Relaxed surfaces of PmCdF5 (P-1)

Miller indices refer to the conventional cell with roughly a = 6.8 Å, b = 6.8 Å, c = 13.3 Å, alpha = 94.9°, beta = 80.1°, gamma = 120.0°. A slab's termination, or an adsorbate's site, needn't be the most stable one. Unless it was free, the lattice is the bulk crystal's, which may come from another functional.

A (001) slab (6 Cd, 30 F and 6 Pm atoms), relaxed in r2SCAN+rVV10:
42
Lattice="6.8458 0 0 3.4211 5.9323 0 0 0 27.5842" pbc="T T F"
F 2.656 0.463 7.833
F 5.114 2.077 7.832
F 2.483 3.422 7.845
F 0.002 0.004 8.305
Pm 1.251 1.913 9.049
F 6.847 3.958 8.953
Pm 4.569 0.129 9.05
Pm 4.452 3.9 9.054
F 3.422 1.986 9.908
F 5.991 1.691 10.142
F 9.246 4.361 10.178
F 5.314 5.836 10.154
F 4.395 0.046 11.48
F 1.229 2.101 11.483
F 4.662 3.805 11.482
Cd 2.283 0.014 12.316
Cd 5.695 1.961 12.297
Cd 2.297 3.935 12.341
F 3.408 5.891 12.925
F 6.9 3.965 13.046
F 3.4 2.013 13.082
F 5.739 1.939 14.502
F 5.66 5.919 14.538
F 2.307 3.993 14.659
Cd 6.842 0.017 15.243
Cd 3.444 1.991 15.287
Cd 6.856 3.938 15.268
F 4.477 0.147 16.102
F 7.91 1.851 16.101
F 4.745 3.906 16.104
F 3.149 2.261 17.442
F 7.246 4.048 17.43
F 3.315 5.523 17.406
F 5.717 1.966 17.676
Pm 4.687 0.051 18.531
Pm 7.889 2.039 18.536
Pm 4.57 3.823 18.534
F 5.713 5.926 18.631
F 2.291 3.948 19.279
F 6.656 0.53 19.739
F 4.025 1.875 19.752
F 6.483 3.489 19.751

A (001) slab (6 Cd, 30 F and 6 Pm atoms), relaxed in r2SCAN+rVV10:
42
Lattice="6.8458 0 0 3.4211 5.9323 0 0 0 27.0927" pbc="T T F"
F 5.715 1.975 7.691
F 5.712 5.93 7.818
F 2.29 3.951 7.864
Cd 6.84 0.025 8.475
Cd 3.464 1.974 8.475
Cd 6.839 3.923 8.475
F 4.586 0.084 9.269
F 7.916 1.94 9.272
F 4.643 3.898 9.269
F 3.238 2.045 10.683
F 7.015 4.087 10.683
F 3.469 5.722 10.682
F 5.717 1.974 10.987
Pm 4.605 0.072 11.73
Pm 7.918 1.962 11.731
Pm 4.626 3.888 11.73
F 5.715 5.929 11.895
F 2.293 3.952 12.144
F 6.452 0.437 13.062
F 4.019 2.106 13.062
F 6.68 3.38 13.062
F 1.56 1.534 14.031
F 4.753 4.524 14.03
F 7.414 5.797 14.03
F 2.294 3.952 14.949
F 5.718 1.974 15.198
Pm 0.093 0.009 15.362
Pm 3.406 1.899 15.362
Pm 6.807 4.015 15.362
F 5.716 5.929 16.105
F 7.964 2.181 16.41
F 4.417 3.817 16.41
F 8.195 5.858 16.41
F 0.095 0.031 17.821
F 3.426 1.887 17.824
F 6.79 4.006 17.824
Cd 1.172 1.946 18.618
Cd 4.594 3.98 18.618
Cd 7.969 5.929 18.618
F 2.297 3.952 19.228
F 5.721 1.974 19.275
F 5.718 5.929 19.402

A (-211) slab (24 Cd, 120 F and 24 Pm atoms), relaxed in r2SCAN+rVV10 with the first 66 atoms held:
168
Lattice="11.8606 0 0 -5.9138 14.2508 0 0 0 27.6093" pbc="T T F"
F 6.071 10.774 11.446
F 5.964 4.348 11.52
F 3.957 1.523 11.568
F 2.032 4.396 11.631
F 9.805 4.364 11.561
F 0.002 1.281 11.674
Pm 3.956 12.098 11.845
Pm -3.864 12.143 11.945
Pm -0.052 12.152 11.966
Cd -1.965 8.701 12.189
Cd 1.998 8.713 12.152
Cd 5.922 8.683 12.168
Cd 3.948 5.537 12.32
Cd 7.912 5.549 12.282
Cd 0.025 5.568 12.303
Pm 5.999 2.099 12.506
Pm 9.81 2.108 12.527
Pm 1.991 2.153 12.627
F 3.915 9.854 12.841
F 5.945 12.97 12.797
F -3.859 9.887 12.911
F 1.99 12.728 12.903
F -0.125 3.477 13.025
F -1.957 6.626 13.05
F -0.018 9.903 12.952
F 5.95 6.609 13.108
F 1.959 6.691 13.05
F -3.489 14.105 13.095
F 4.162 3.509 13.16
F -1.962 11.899 13.265
F -0.555 14.191 13.313
F 7.834 3.614 13.357
F 7.778 1.121 13.594
F 10.015 0.249 14.016
F 0.573 1.43 14.296
F 1.981 3.722 14.344
F 4.046 12.007 14.252
F -4.143 12.112 14.45
F 3.508 1.516 14.514
F 5.929 9.012 14.502
F -1.941 8.93 14.559
F 1.976 8.995 14.56
F 0.143 12.144 14.584
F 9.89 2.893 14.706
F 0.036 5.718 14.658
F 3.877 5.734 14.698
F 5.935 2.651 14.812
F 7.965 5.767 14.769
Pm -1.972 13.468 14.983
Pm 2.069 13.513 15.083
Pm 5.88 13.522 15.104
Cd -3.93 10.084 15.29
Cd -0.006 10.053 15.306
Cd 3.968 10.072 15.327
Cd 1.984 6.92 15.42
Cd 5.958 6.938 15.441
Cd -1.98 6.908 15.458
Pm 0.071 3.469 15.643
Pm 3.882 3.478 15.665
Pm 7.923 3.523 15.765
F 5.93 0.089 15.935
F -2.013 11.225 15.978
F 2.074 11.258 16.049
F -3.938 14.098 16.041
F 5.915 11.274 16.09
F 5.808 4.847 16.163
F 3.861 11.484 7.684
F 3.598 8.982 7.907
F -3.862 9.527 7.945
F 6.439 12.919 7.904
F 2.083 0.96 8.007
F 0.002 9.452 8.069
F -2.099 12.82 8.149
F 9.89 0.423 8.248
F 6.05 0.253 8.343
F -1.921 6.264 8.346
F 1.916 6.252 8.44
F 5.955 6.269 8.39
F 0.071 3.101 8.485
F 3.924 3.069 8.568
F 7.952 3.072 8.556
Pm 2.113 10.591 8.832
Pm -1.96 10.715 8.79
Pm 5.817 10.978 8.76
Cd -0.02 7.317 9.105
Cd 3.987 7.285 9.104
Cd 7.875 7.444 9.073
Pm 0.128 0.738 9.194
Cd 1.986 4.154 9.229
Cd 5.96 4.185 9.243
Pm 3.921 0.698 9.291
Cd 9.9 4.205 9.251
Pm 7.989 0.819 9.449
F 6.008 8.68 9.642
F 0.056 11.543 9.582
F -2.014 8.497 9.706
F 2.468 12.68 9.728
F -3.946 11.303 9.764
F 1.874 8.52 9.87
F 5.809 2.127 10.007
F 3.967 5.294 10.014
F 7.927 5.4 9.965
F 10.117 2.164 10.071
F -0.011 5.288 10.063
F 4 10.447 10.125
F 5.316 12.814 10.126
F 1.912 2.19 10.237
F -4.091 13.918 10.395
F -1.824 13.092 10.839
F -1.858 10.627 11.097
F 0.626 14.232 11.101
F 7.921 2.331 11.228
F 1.817 10.768 11.282
F 9.39 0.103 11.364
F 4.023 7.609 11.398
F -0.049 7.673 11.422
F 7.877 7.672 11.433
F 8.403 1.267 16.246
F 0.068 7.948 16.187
F 4.003 7.949 16.176
F 7.857 8.012 16.211
F -1.798 4.853 16.328
F 3.958 13.29 16.381
F 11.254 1.389 16.508
F 1.877 4.994 16.513
F 1.843 2.529 16.771
F 4.11 1.703 17.215
F -1.893 13.431 17.372
F 6.564 2.807 17.484
F 7.879 5.174 17.484
F 0.03 10.333 17.546
F 1.763 13.457 17.539
F 3.952 10.221 17.644
F -3.948 10.327 17.596
F 6.071 13.494 17.602
F -1.855 7.101 17.74
F 3.965 4.318 17.846
F 9.411 2.941 17.882
F 2.033 7.124 17.904
F -0.037 4.078 18.027
F 5.871 6.941 17.967
Pm 9.804 0.552 18.16
Pm 2.012 0.672 18.318
Pm 5.805 0.632 18.415
Cd 1.98 11.416 18.358
Cd 5.919 11.436 18.366
Cd -1.967 11.467 18.38
Cd 4.004 8.178 18.537
Cd 0.039 8.304 18.504
Cd 7.892 8.336 18.506
Pm 6.062 4.643 18.849
Pm 1.978 4.906 18.82
Pm 9.767 5.03 18.777
F -3.905 12.552 19.041
F -0.052 12.52 19.124
F 3.928 12.549 19.053
F -1.897 9.369 19.169
F 5.925 9.352 19.219
F -0.118 1.117 19.266
F 1.94 9.357 19.263
F 7.903 0.948 19.361
F 2.118 2.801 19.46
F 0.017 6.169 19.54
F 3.849 0.41 19.602
F 5.441 2.702 19.705
F 3.881 6.094 19.665
F 8.282 6.639 19.702
F 8.019 4.137 19.926

A (112) slab (24 Cd, 120 F and 24 Pm atoms), relaxed in r2SCAN+rVV10 with the first 64 atoms held:
168
Lattice="11.8575 0 0 -1.9646 14.2492 0 0 0 27.6228" pbc="T T F"
F 3.989 7.17 11.508
F 7.847 7.139 11.58
F 1.981 9.986 11.575
F 0.036 7.11 11.65
F 9.888 10.228 11.681
Pm 7.904 13.662 11.849
Pm 0.09 13.618 11.951
Pm 3.9 13.611 11.968
Cd -0.014 2.794 12.165
Cd 3.956 2.816 12.201
Cd 7.922 2.821 12.169
Cd 1.966 5.949 12.315
Cd 5.931 5.954 12.282
Cd 9.902 5.976 12.319
Pm 4.023 9.408 12.515
Pm 7.833 9.401 12.533
Pm 0.019 9.357 12.635
F 9.851 1.66 12.834
F 9.893 12.791 12.802
F 2.041 1.631 12.904
F 5.942 13.033 12.909
F 5.898 1.6 12.976
F 9.759 8.053 13.047
F 0.018 4.811 13.074
F 3.968 4.919 13.075
F 7.881 4.873 13.08
F 0.454 11.66 13.108
F 2.187 7.984 13.161
F 3.381 11.563 13.313
F 1.988 13.863 13.269
F 5.855 7.888 13.363
F 5.805 10.385 13.605
F 8.045 11.265 14.018
F -1.388 10.086 14.31
F 7.996 13.761 14.259
F 0.005 7.786 14.354
F -0.011 2.481 14.548
F 7.934 2.527 14.542
F 3.94 2.589 14.549
F 1.539 9.989 14.514
F -0.195 13.665 14.462
F 9.917 5.8 14.647
F 4.092 13.596 14.576
F 1.917 5.769 14.719
F 7.909 8.616 14.714
F 5.964 5.74 14.789
F 3.958 8.858 14.821
Pm 1.974 12.292 14.988
Pm 6.018 12.248 15.09
Pm 9.828 12.241 15.107
Cd 5.913 1.424 15.304
Cd 9.884 1.446 15.341
Cd 1.991 1.451 15.308
Cd 0.001 4.584 15.421
Cd 3.971 4.606 15.458
Cd 7.894 4.579 15.454
Pm 1.903 8.032 15.672
Pm 9.95 8.038 15.654
Pm 5.946 7.987 15.774
F 3.963 11.421 15.941
F 3.921 0.29 15.973
F 7.968 0.261 16.043
F 0.012 11.663 16.048
F -0.032 0.23 16.115
F 9.77 0.019 7.694
F 9.547 2.52 7.934
F -1.467 12.843 7.91
F 2.064 1.995 7.962
F 0.126 10.547 8.016
F 5.925 2.052 8.053
F 1.852 12.939 8.154
F 3.945 5.243 8.344
F 7.92 11.079 8.255
F 4.079 11.266 8.349
F 0.027 5.228 8.427
F 7.879 5.255 8.431
F 9.966 8.413 8.486
F 1.948 8.413 8.584
F 5.985 8.454 8.552
Pm 11.726 0.531 8.772
Pm 3.954 0.795 8.794
Pm 8.029 0.921 8.841
Cd 1.949 4.08 9.093
Cd 5.898 4.168 9.093
Cd 9.919 4.236 9.115
Cd 0.032 7.342 9.243
Cd 3.937 7.307 9.243
Pm 10.021 10.768 9.197
Cd 7.915 7.329 9.254
Pm 1.957 10.818 9.302
Pm 6.015 10.688 9.454
F 4.006 14.226 9.591
F 0.082 2.823 9.683
F 3.942 3.013 9.705
F 6.406 13.085 9.745
F 1.973 0.2 9.765
F 7.773 2.992 9.87
F 1.981 6.13 10.025
F 5.909 6.175 9.995
F 9.899 6.246 10.041
F 3.832 9.382 10.002
F 9.91 1.063 10.135
F 8.149 9.346 10.085
F 9.245 12.931 10.118
F -0.058 9.312 10.246
F -0.143 11.838 10.405
F 2.124 12.673 10.841
F 4.057 0.889 11.105
F 4.563 11.526 11.106
F 5.946 9.178 11.234
F 7.728 0.759 11.297
F 0.119 0.7 11.427
F 1.983 3.832 11.431
F 9.907 3.905 11.393
F 7.413 11.404 11.371
F 5.878 3.841 11.457
F 5.909 3.495 16.23
F 1.975 3.568 16.192
F 9.937 3.559 16.166
F 3.838 6.7 16.196
F 8.087 6.641 16.325
F 6.438 10.245 16.252
F 7.904 12.471 16.388
F -0.099 6.511 16.518
F 9.287 10.123 16.517
F -0.131 8.976 16.782
F 2.136 9.811 17.218
F 2.051 12.337 17.377
F 5.905 6.337 17.488
F 4.606 8.719 17.504
F 5.702 12.303 17.538
F 5.916 1.154 17.582
F 9.906 1.225 17.628
F 1.976 1.27 17.598
F 10.019 12.267 17.621
F 8.042 4.408 17.753
F 0.016 4.387 17.917
F 3.876 4.577 17.94
F 1.985 7.2 17.858
F 7.445 8.564 17.878
F 9.844 7.424 18.032
Pm 7.836 10.961 18.169
Pm 0.036 10.832 18.321
Cd 0.021 0.093 18.38
Cd 3.925 0.058 18.38
Cd 7.901 0.071 18.369
Pm 3.829 10.881 18.426
Cd 5.896 3.164 18.508
Cd 9.917 3.232 18.529
Cd 2.008 3.32 18.53
Pm 7.786 6.479 18.782
Pm 0.003 6.605 18.828
Pm 4.089 6.869 18.851
F 0.045 13.236 19.039
F 3.885 13.236 19.137
F 7.865 13.195 19.071
F 7.936 2.145 19.192
F 3.93 2.172 19.196
F 0.013 2.157 19.279
F 9.771 10.384 19.274
F 5.931 10.57 19.368
F 0.141 8.71 19.469
F 9.89 5.348 19.57
F 1.867 11.102 19.607
F 6.268 4.88 19.689
F 1.894 5.405 19.661
F 3.46 8.806 19.713
F 6.045 7.381 19.929

A (010) slab (12 Cd, 60 F and 12 Pm atoms), relaxed in r2SCAN+rVV10:
84
Lattice="6.8481 0 0 -2.2791 13.0598 0 0 0 26.2588" pbc="T T F"
F 0.494 12.845 7.294
F 1.868 8.979 7.714
F 0.392 2.356 7.883
F 4.622 2.954 8.156
F 4.244 11.155 8.204
Pm 2.011 11.268 8.226
F 5.004 0.409 8.259
Pm 2.535 1.85 8.258
F 2.518 4.317 8.296
F -0.059 5.873 8.311
F 4.578 7.331 8.409
F -0.144 10.292 8.385
Cd 4.647 5.126 8.518
Cd -0.023 8.069 8.458
F 1.098 0.412 9.439
Pm 5.985 1.78 9.798
Cd 1.213 5.05 10.09
F 2.87 10.088 10.108
Pm -1.326 11.266 10.139
F 3.596 1.481 10.212
F 1.414 2.795 10.203
F 5.892 4.167 10.178
F 1.272 7.371 10.194
F 0.992 11.808 10.176
Cd 3.49 8 10.322
F -1.18 8.831 10.299
F 3.459 5.73 10.365
F 3.556 12.559 10.653
F 0.03 1.686 12.013
F 4.639 2.82 12.007
F -0.674 12.591 11.984
F 0.071 5.785 12.051
F 0.178 10.239 12.099
F 4.503 10.469 12.064
F 2.263 4.201 12.19
Cd 4.599 5.001 12.191
F 4.633 7.268 12.203
Cd 0.025 8.014 12.226
Pm 2.318 11.26 12.225
Pm 2.347 1.805 12.262
F 2.283 8.736 12.258
F 4.118 0.432 12.668
F 3.887 12.611 13.591
Pm 5.687 1.783 14.033
F 5.722 4.307 14.001
Cd 1.132 5.028 14.033
Pm -1.19 11.238 13.997
F 3.372 5.774 14.056
Cd 3.406 8.041 14.068
F -1.106 8.842 14.069
F 3.503 2.574 14.194
F 0.979 2.804 14.159
F 1.086 7.258 14.208
F 1.127 11.357 14.246
F 1.831 0.451 14.275
F 3.366 10.223 14.252
F 4.449 0.484 15.606
Cd 4.516 5.042 15.937
F 4.546 7.313 15.894
F 2.337 4.212 15.96
F 4.409 11.562 16.047
F 0.165 1.235 16.083
Pm 2.484 1.776 16.12
F -0.115 5.672 16.065
F 2.114 8.875 16.081
F -0.257 10.247 16.056
F 5.135 2.954 16.151
Cd -0.056 7.992 16.168
Pm 2.02 11.263 16.461
F 0.059 12.631 16.82
Cd 3.358 7.917 17.741
Cd 1.18 4.974 17.801
F 3.427 5.712 17.85
F 1.302 2.75 17.874
F 1.217 7.17 17.948
Pm 5.994 1.775 18.033
F -1.36 8.726 17.963
Pm -1.378 11.193 18.001
F 3.001 12.633 18
F 3.761 1.888 18.055
F 3.383 10.089 18.103
F 0.765 10.687 18.376
F 6.138 4.063 18.545
F 0.663 0.198 18.964
